Relaxed structures: F-43m BP(110) on Fm-3m PbSe(100)

4 cells of BP(110) on 3 of PbSe(100), with [1-10] along [001]; the film is strained by +1.8% and −4.0% in the plane and +0.0% along its normal. The learned potential PET-MAD placed the film on the substrate, for up to three pairs of terminations. DFT then relaxed up to 6 Å on each side of the interface, with the rest of the substrate held and the rest of the film rigid, and the same atoms of each slab alone.

The interface (56 B, 56 P, 24 Pb and 24 Se atoms), relaxed in r2SCAN+rVV10:
160
Lattice="4.3452 4.3452 0 -8.6904 4.3452 0 0 0 60.48" pbc="T T F"
Pb -2.178 2.171 7.94
Pb 2.167 2.171 7.94
Se -4.348 4.338 7.92
Se -0.003 4.338 7.92
Pb -2.178 6.516 7.94
Se -4.348 8.683 7.92
Se -2.177 2.169 10.825
Se 2.168 2.169 10.825
Pb -4.349 4.345 10.817
Pb -0.004 4.345 10.817
Pb 4.342 4.345 10.817
Se -2.177 6.514 10.825
Se 0 0 14.026
Pb -2.173 2.173 14.026
Pb 2.173 2.173 14.026
Se -4.345 4.345 14.026
Se 0 4.345 14.026
Pb -2.173 6.518 14.026
Pb 0 0 17.099
Se -2.173 2.173 17.099
Se 2.173 2.173 17.099
Pb -4.345 4.345 17.099
Pb 0 4.345 17.099
Se -2.173 6.518 17.099
Se 0 0 20.171
Pb -2.173 2.173 20.171
Pb 2.173 2.173 20.171
Se -4.345 4.345 20.171
Se 0 4.345 20.171
Pb -2.173 6.518 20.171
Pb 0 0 23.244
Se -2.173 2.173 23.244
Se 2.173 2.173 23.244
Pb -4.345 4.345 23.244
Pb 0 4.345 23.244
Se -2.173 6.518 23.244
Pb -2.318 6.497 26.149
Se -0.003 0.03 26.22
Pb -2.116 2.209 26.156
Se -4.33 4.332 26.191
Se -0.036 4.285 26.183
Pb 2.099 2.171 26.283
Pb -0.126 6.481 29.008
Pb -3.791 6.651 29.303
Se -2.396 4.124 29.519
Se -5.937 4.447 29.62
Pb 1.047 3.126 29.771
Se -0.993 0.956 30.256
B -6.123 4.885 31.643
P 0.037 5.724 31.645
B -2.373 1.656 31.749
P -2.092 3.542 31.699
B -3.907 7.029 31.712
B -0.234 3.856 31.766
P -5.793 6.767 31.756
P -8.002 4.534 31.854
P -5.097 4.072 33.169
B -3.16 4.356 33.169
P -2.89 6.25 33.187
B -0.948 6.522 33.203
B 0.068 1.1 33.408
P 0.381 3.005 33.364
B 2.255 3.255 33.379
P 2.547 5.165 33.394
B -5.847 4.875 34.845
B -2.65 1.642 34.913
P -2.38 3.549 34.85
B -0.469 3.812 34.905
P -7.753 4.605 34.914
P -0.209 5.723 34.866
P -5.583 6.785 34.902
B -3.666 7.038 34.858
B 0.105 1.082 36.493
P 0.358 2.998 36.489
B 2.279 3.252 36.49
P -5.068 4.08 36.469
B -3.163 4.345 36.471
P 2.532 5.169 36.492
P -2.894 6.252 36.477
B -0.99 6.517 36.478
B -2.614 1.625 38.083
P -2.354 3.539 38.083
B -0.441 3.798 38.083
P -7.786 4.625 38.083
B -5.873 4.884 38.083
P -0.182 5.712 38.083
P -5.613 6.798 38.083
B -3.7 7.057 38.083
B 0.102 1.082 39.684
P 0.361 2.996 39.683
B 2.274 3.255 39.684
P -5.07 4.082 39.683
B -3.157 4.341 39.684
P 2.534 5.168 39.683
P -2.898 6.255 39.683
B -0.985 6.514 39.684
B -2.614 1.625 41.284
P -2.354 3.539 41.283
B -0.441 3.798 41.284
P -7.786 4.625 41.283
B -5.873 4.884 41.284
P -0.182 5.712 41.283
P -5.613 6.798 41.283
B -3.7 7.057 41.284
B 0.102 1.082 42.884
P 0.361 2.996 42.884
B 2.274 3.255 42.884
P -5.07 4.082 42.884
B -3.157 4.341 42.884
P 2.534 5.168 42.884
P -2.898 6.255 42.884
B -0.985 6.514 42.884
B -2.614 1.625 44.484
P -2.354 3.539 44.484
B -0.441 3.798 44.484
P -7.786 4.625 44.484
B -5.873 4.884 44.484
P -0.182 5.712 44.484
P -5.613 6.798 44.484
B -3.7 7.057 44.484
B 0.102 1.082 46.084
P 0.361 2.996 46.084
B 2.274 3.255 46.084
P -5.07 4.082 46.084
B -3.157 4.341 46.084
P 2.534 5.168 46.084
P -2.898 6.255 46.084
B -0.985 6.514 46.084
B -2.614 1.625 47.684
P -2.354 3.539 47.684
B -0.441 3.798 47.684
P -7.786 4.625 47.684
B -5.873 4.884 47.684
P -0.182 5.712 47.684
P -5.613 6.798 47.684
B -3.7 7.057 47.684
B 0.102 1.085 49.273
P 0.361 2.999 49.284
B 2.275 3.257 49.273
P -5.07 4.085 49.284
B -3.157 4.344 49.273
P 2.534 5.171 49.284
P -2.898 6.257 49.284
B -0.984 6.516 49.273
B -2.611 1.624 50.899
P -2.332 3.517 50.881
B -0.438 3.796 50.899
P -7.764 4.603 50.881
B -5.87 4.883 50.899
P -0.16 5.69 50.881
P -5.591 6.776 50.881
B -3.697 7.055 50.899
B -0.071 1.253 52.136
B 2.101 3.426 52.136
B -3.33 4.512 52.136
B -1.158 6.685 52.136
P 0.329 3.028 52.619
P -5.102 4.114 52.619
P 2.502 5.2 52.619
P -2.929 6.287 52.619

The strained slab of F-43m BP(110) alone (56 B and 56 P atoms), relaxed in r2SCAN+rVV10:
112
Lattice="4.3452 4.3452 0 -8.6904 4.3452 0 0 0 34.56" pbc="T T F"
P -2.411 3.604 6.741
P -7.843 4.69 6.741
P -0.238 5.776 6.741
P -5.67 6.862 6.741
B -2.809 1.829 7.228
B -0.636 4.002 7.229
B -6.068 5.088 7.228
B -3.895 7.26 7.228
B 0.086 1.106 8.47
P 0.368 2.997 8.474
B 2.259 3.279 8.47
P -5.064 4.083 8.474
B -3.173 4.365 8.47
P 2.54 5.17 8.473
P -2.891 6.256 8.474
B -1 6.538 8.47
B -2.632 1.651 10.088
P -2.368 3.56 10.07
B -0.458 3.823 10.088
P -7.8 4.647 10.07
B -5.89 4.909 10.088
P -0.196 5.733 10.07
P -5.628 6.819 10.071
B -3.718 7.082 10.088
B 0.089 1.102 11.678
P 0.35 3.014 11.68
B 2.262 3.276 11.678
P -5.082 4.101 11.68
B -3.17 4.362 11.678
P 2.522 5.187 11.679
P -2.909 6.274 11.679
B -0.998 6.534 11.678
B -2.628 1.646 13.279
P -2.368 3.56 13.278
B -0.455 3.819 13.279
P -7.8 4.646 13.278
B -5.887 4.905 13.279
P -0.196 5.733 13.278
P -5.627 6.819 13.278
B -3.714 7.078 13.279
B 0.088 1.103 14.879
P 0.347 3.017 14.879
B 2.26 3.276 14.879
P -5.084 4.103 14.879
B -3.171 4.362 14.879
P 2.52 5.189 14.879
P -2.912 6.276 14.879
B -0.999 6.535 14.879
B -2.628 1.646 16.479
P -2.368 3.56 16.479
B -0.455 3.819 16.479
P -7.8 4.646 16.479
B -5.887 4.905 16.479
P -0.196 5.733 16.479
P -5.627 6.819 16.479
B -3.714 7.078 16.479
B 0.088 1.103 18.079
P 0.347 3.017 18.079
B 2.26 3.276 18.079
P -5.084 4.103 18.079
B -3.171 4.362 18.079
P 2.52 5.189 18.079
P -2.912 6.276 18.079
B -0.999 6.535 18.079
B -2.628 1.646 19.679
P -2.368 3.56 19.679
B -0.455 3.819 19.679
P -7.8 4.646 19.679
B -5.887 4.905 19.679
P -0.196 5.733 19.679
P -5.627 6.819 19.679
B -3.714 7.078 19.679
B 0.088 1.103 21.279
P 0.347 3.017 21.279
B 2.26 3.276 21.279
P -5.084 4.103 21.279
B -3.171 4.362 21.279
P 2.52 5.189 21.279
P -2.912 6.276 21.279
B -0.999 6.535 21.279
B -2.628 1.646 22.88
P -2.368 3.56 22.879
B -0.455 3.819 22.88
P -7.8 4.646 22.879
B -5.887 4.905 22.88
P -0.196 5.733 22.879
P -5.627 6.819 22.879
B -3.714 7.078 22.88
B 0.088 1.106 24.468
P 0.347 3.019 24.479
B 2.26 3.278 24.468
P -5.084 4.106 24.479
B -3.171 4.365 24.468
P 2.52 5.192 24.479
P -2.912 6.278 24.479
B -0.998 6.537 24.468
B -2.625 1.645 26.094
P -2.346 3.538 26.077
B -0.452 3.817 26.094
P -7.778 4.624 26.077
B -5.884 4.904 26.094
P -0.174 5.711 26.077
P -5.605 6.797 26.077
B -3.711 7.076 26.094
B -0.085 1.274 27.331
B 2.087 3.447 27.331
B -3.344 4.533 27.331
B -1.172 6.706 27.331
P 0.315 3.049 27.814
P -5.116 4.135 27.814
P 2.488 5.221 27.814
P -2.943 6.307 27.814
